Relaxed structures from a DFT study of CH2CHCH2 adsorbed on Al/Ni-terminated NiAl(110)

They can include metastable forms and reference structures, such as a clean host or a free molecule. Learned potentials proposed many of the starting structures, and made any amorphous part.

A slab (Al32C3H5Ni32), relaxed in rev-vdW-DF2 with the first 32 atoms held:
72
Lattice="9.9787 0 0 -3.3262 9.408 0 0 0 22.5" pbc="T T F"
Ni 0 0 6
Al 2.495 0 6
Ni 4.989 0 6
Al 7.484 0 6
Al -0.832 2.352 6
Ni 1.663 2.352 6
Al 4.158 2.352 6
Ni 6.652 2.352 6
Ni -1.663 4.704 6
Al 0.832 4.704 6
Ni 3.326 4.704 6
Al 5.821 4.704 6
Al -2.495 7.056 6
Ni 0 7.056 6
Al 2.495 7.056 6
Ni 4.989 7.056 6
Al 0.832 1.176 8.037
Ni 3.326 1.176 8.037
Al 5.821 1.176 8.037
Ni 8.316 1.176 8.037
Ni 0 3.528 8.037
Al 2.495 3.528 8.037
Ni 4.989 3.528 8.037
Al 7.484 3.528 8.037
Al -0.832 5.88 8.037
Ni 1.663 5.88 8.037
Al 4.158 5.88 8.037
Ni 6.653 5.88 8.037
Ni -1.663 8.232 8.037
Al 0.832 8.232 8.037
Ni 3.326 8.232 8.037
Al 5.821 8.232 8.037
Ni 4.98 0.019 10.042
Al 7.486 0.003 10.041
Ni 6.642 2.356 10.033
Al 9.135 2.356 10.047
Al 0.826 4.705 10.036
Ni 3.328 4.706 10.028
Al 5.819 4.709 10.048
Ni 8.306 4.706 10.033
Ni -0.02 7.062 10.031
Al 2.502 7.055 10.039
Ni 4.992 7.058 10.032
Al 2.501 0.008 10.115
Ni 1.681 2.34 10.062
Al 4.141 2.337 10.102
Al -2.488 7.066 10.095
Ni -3.304 9.388 10.059
Ni 8.289 1.175 11.982
Ni -0.016 3.553 11.973
Ni 5 3.572 11.975
Ni 1.651 5.877 11.962
Ni 6.621 5.857 11.988
Al 0.886 8.183 12.04
Ni 3.329 8.248 11.97
Al 0.752 1.234 12.072
Al 5.821 1.19 12.129
Al 2.479 3.58 12.114
Al -0.848 5.874 12.132
Al 5.795 8.228 12.14
Ni 3.299 1.197 12.224
Al 7.478 3.528 12.179
Al 4.14 5.897 12.173
Ni -1.646 8.254 12.152
C 2.311 0.494 14.191
C -1.274 8.472 14.165
C 3.586 1.105 14.286
H 1.44 1.14 14.386
H -0.436 7.862 14.531
H 4.428 0.476 14.591
H -2.212 8.171 14.644
H 3.639 2.131 14.656

A slab (Al32C3H5Ni32), relaxed in rev-vdW-DF2 with the first 32 atoms held:
72
Lattice="9.9787 0 0 -3.3262 9.408 0 0 0 22.5" pbc="T T F"
Ni 0 0 6
Al 2.495 0 6
Ni 4.989 0 6
Al 7.484 0 6
Al -0.832 2.352 6
Ni 1.663 2.352 6
Al 4.158 2.352 6
Ni 6.652 2.352 6
Ni -1.663 4.704 6
Al 0.832 4.704 6
Ni 3.326 4.704 6
Al 5.821 4.704 6
Al -2.495 7.056 6
Ni 0 7.056 6
Al 2.495 7.056 6
Ni 4.989 7.056 6
Al 0.832 1.176 8.037
Ni 3.326 1.176 8.037
Al 5.821 1.176 8.037
Ni 8.316 1.176 8.037
Ni 0 3.528 8.037
Al 2.495 3.528 8.037
Ni 4.989 3.528 8.037
Al 7.484 3.528 8.037
Al -0.832 5.88 8.037
Ni 1.663 5.88 8.037
Al 4.158 5.88 8.037
Ni 6.653 5.88 8.037
Ni -1.663 8.232 8.037
Al 0.832 8.232 8.037
Ni 3.326 8.232 8.037
Al 5.821 8.232 8.037
Ni 0.004 0.023 10.008
Ni 1.666 2.343 10.021
Al -0.827 2.365 10.039
Al 4.153 2.354 10.031
Ni 6.668 2.359 10.009
Ni -1.666 4.709 10.022
Al 0.818 4.685 10.024
Ni -0.01 7.044 10.014
Al 7.473 7.066 10.037
Al -0.831 9.404 10.043
Ni 3.321 4.723 10.074
Al 5.817 4.708 10.058
Al 2.502 7.075 10.136
Ni 1.674 9.406 10.053
Al 4.15 9.393 10.094
Ni 4.941 7.035 10.15
Ni 1.569 5.785 11.934
Ni 6.674 5.905 11.948
Ni 3.325 1.171 11.955
Ni 8.351 1.248 11.957
Ni -0.01 3.527 11.98
Ni 4.977 3.499 11.953
Ni -1.659 8.238 11.975
Al 5.821 1.235 12.091
Al 2.479 3.49 12.146
Al 0.803 8.216 12.099
Al 5.858 8.278 12.078
Al 0.839 1.18 12.172
Al 7.471 3.552 12.166
Al -0.854 5.88 12.177
Ni 3.289 8.336 12.214
Al 4.162 5.811 12.297
C 2.677 8.513 14.236
C 3.932 6.301 14.309
C 3.868 7.761 14.266
H 1.748 8.003 14.515
H 4.793 8.31 14.483
H 6.045 0.149 14.56
H 3.003 5.827 14.656
H 4.809 5.905 14.836

A slab (Al32C3H5Ni32), relaxed in rev-vdW-DF2 with the first 32 atoms held:
72
Lattice="9.9787 0 0 -3.3262 9.408 0 0 0 22.5" pbc="T T F"
Ni 0 0 6
Al 2.495 0 6
Ni 4.989 0 6
Al 7.484 0 6
Al -0.832 2.352 6
Ni 1.663 2.352 6
Al 4.158 2.352 6
Ni 6.652 2.352 6
Ni -1.663 4.704 6
Al 0.832 4.704 6
Ni 3.326 4.704 6
Al 5.821 4.704 6
Al -2.495 7.056 6
Ni 0 7.056 6
Al 2.495 7.056 6
Ni 4.989 7.056 6
Al 0.832 1.176 8.037
Ni 3.326 1.176 8.037
Al 5.821 1.176 8.037
Ni 8.316 1.176 8.037
Ni 0 3.528 8.037
Al 2.495 3.528 8.037
Ni 4.989 3.528 8.037
Al 7.484 3.528 8.037
Al -0.832 5.88 8.037
Ni 1.663 5.88 8.037
Al 4.158 5.88 8.037
Ni 6.653 5.88 8.037
Ni -1.663 8.232 8.037
Al 0.832 8.232 8.037
Ni 3.326 8.232 8.037
Al 5.821 8.232 8.037
Al 7.471 0.007 10.036
Ni 9.973 0 10.022
Ni 1.662 2.335 10.009
Al 0.828 4.707 10.031
Al -2.481 7.075 10.024
Ni 0.009 7.056 10.021
Al 2.499 7.056 10.043
Ni 4.998 7.07 10.014
Al -0.842 9.399 10.039
Ni 1.643 9.396 10.008
Al 4.17 2.364 10.094
Ni 6.657 2.404 10.15
Al 9.142 2.353 10.058
Ni 3.332 4.695 10.053
Al 5.806 4.69 10.135
Ni 8.296 4.702 10.073
Ni 8.3 1.146 11.948
Ni 6.711 5.999 11.933
Ni 3.271 1.118 11.957
Ni 0.024 3.549 11.952
Ni 1.668 5.882 11.955
Ni -1.665 8.241 11.979
Ni 3.322 8.226 11.975
Al 5.79 1.125 12.077
Al 2.44 3.508 12.091
Al -0.8 5.906 12.147
Al 4.163 5.911 12.099
Al 0.805 1.179 12.166
Ni 4.88 3.53 12.213
Al 0.83 8.223 12.172
Al 5.814 8.253 12.177
Al 7.551 3.545 12.297
C 4.514 4.055 14.234
C 5.613 3.174 14.265
C 7.014 3.588 14.31
H 5.394 2.121 14.484
H 4.694 5.1 14.513
H 3.54 3.677 14.56
H 7.16 4.619 14.661
H 7.674 2.885 14.831

A slab (Al32C3H5Ni32), relaxed in rev-vdW-DF2 with the first 32 atoms held:
72
Lattice="9.9787 0 0 -3.3262 9.408 0 0 0 22.5" pbc="T T F"
Ni 0 0 6
Al 2.495 0 6
Ni 4.989 0 6
Al 7.484 0 6
Al -0.832 2.352 6
Ni 1.663 2.352 6
Al 4.158 2.352 6
Ni 6.652 2.352 6
Ni -1.663 4.704 6
Al 0.832 4.704 6
Ni 3.326 4.704 6
Al 5.821 4.704 6
Al -2.495 7.056 6
Ni 0 7.056 6
Al 2.495 7.056 6
Ni 4.989 7.056 6
Al 0.832 1.176 8.037
Ni 3.326 1.176 8.037
Al 5.821 1.176 8.037
Ni 8.316 1.176 8.037
Ni 0 3.528 8.037
Al 2.495 3.528 8.037
Ni 4.989 3.528 8.037
Al 7.484 3.528 8.037
Al -0.832 5.88 8.037
Ni 1.663 5.88 8.037
Al 4.158 5.88 8.037
Ni 6.653 5.88 8.037
Ni -1.663 8.232 8.037
Al 0.832 8.232 8.037
Ni 3.326 8.232 8.037
Al 5.821 8.232 8.037
Al 2.488 0.004 10.033
Ni 5 0.004 10.015
Al 7.487 0.013 10.041
Al 9.134 2.336 10.03
Ni 6.647 2.355 10.022
Al 5.81 4.713 10.035
Ni 8.304 4.692 10.01
Ni 0.009 7.061 10.05
Ni 4.988 7.079 10.008
Al 7.481 7.057 10.044
Ni -3.322 9.403 10.026
Ni 1.66 2.377 10.078
Al 4.155 2.355 10.059
Al 0.839 4.73 10.13
Ni 3.281 4.682 10.144
Al 2.483 7.04 10.091
Ni -0.091 3.462 11.937
Ni 3.31 1.144 11.954
Ni 8.299 1.177 11.982
Ni 5.006 3.56 11.955
Ni 6.646 5.889 11.971
Ni -1.663 8.236 11.967
Ni 3.356 8.293 11.958
Al -0.883 5.875 12.077
Al 4.198 5.927 12.073
Al 0.826 8.284 12.109
Al 0.811 1.155 12.151
Al 5.804 1.199 12.16
Al 7.456 3.531 12.168
Ni 1.64 5.988 12.214
Al 5.828 8.241 12.168
Al 2.508 3.467 12.299
C 1.489 4.926 14.341
C 1.763 6.301 14.327
C 2.458 3.849 14.364
H 0.437 4.623 14.403
H 2.764 6.647 14.594
H 0.959 6.983 14.617
H 3.469 4.127 14.687
H 2.105 2.928 14.84

A slab (Al32C3H5Ni32), relaxed in rev-vdW-DF2 with the first 32 atoms held:
72
Lattice="9.9787 0 0 -3.3262 9.408 0 0 0 22.5" pbc="T T F"
Ni 0 0 6
Al 2.495 0 6
Ni 4.989 0 6
Al 7.484 0 6
Al -0.832 2.352 6
Ni 1.663 2.352 6
Al 4.158 2.352 6
Ni 6.652 2.352 6
Ni -1.663 4.704 6
Al 0.832 4.704 6
Ni 3.326 4.704 6
Al 5.821 4.704 6
Al -2.495 7.056 6
Ni 0 7.056 6
Al 2.495 7.056 6
Ni 4.989 7.056 6
Al 0.832 1.176 8.037
Ni 3.326 1.176 8.037
Al 5.821 1.176 8.037
Ni 8.316 1.176 8.037
Ni 0 3.528 8.037
Al 2.495 3.528 8.037
Ni 4.989 3.528 8.037
Al 7.484 3.528 8.037
Al -0.832 5.88 8.037
Ni 1.663 5.88 8.037
Al 4.158 5.88 8.037
Ni 6.653 5.88 8.037
Ni -1.663 8.232 8.037
Al 0.832 8.232 8.037
Ni 3.326 8.232 8.037
Al 5.821 8.232 8.037
Ni 0.01 0 10.021
Al 2.499 0 10.043
Ni 4.998 0.014 10.013
Al 7.498 0.019 10.024
Ni 1.643 2.34 10.008
Al 9.137 2.343 10.038
Al 4.145 2.359 10.037
Ni 6.647 2.353 10.022
Ni 8.315 4.687 10.01
Al 7.481 7.06 10.031
Al 0.844 4.716 10.094
Al 5.816 4.706 10.058
Ni 3.33 4.756 10.15
Ni 0.006 7.047 10.053
Al 2.479 7.042 10.135
Ni 4.97 7.054 10.074
Ni 4.974 3.499 11.948
Ni 3.385 8.352 11.934
Ni 3.323 1.17 11.975
Ni 8.314 1.185 11.98
Ni -0.055 3.47 11.957
Ni 6.677 5.901 11.953
Ni -1.658 8.234 11.955
Al 2.464 3.477 12.078
Al -0.886 5.861 12.092
Al 0.838 8.263 12.098
Al 5.853 8.259 12.146
Al 0.831 1.167 12.172
Al 5.814 1.197 12.177
Al 7.458 3.532 12.166
Ni 1.554 5.879 12.214
Al 4.226 5.898 12.296
C 1.182 6.391 14.236
C 2.294 5.525 14.266
C 3.689 5.958 14.309
H 2.091 4.469 14.483
H 1.347 7.438 14.516
H 0.214 5.997 14.56
H 3.821 6.994 14.65
H 4.358 5.268 14.839
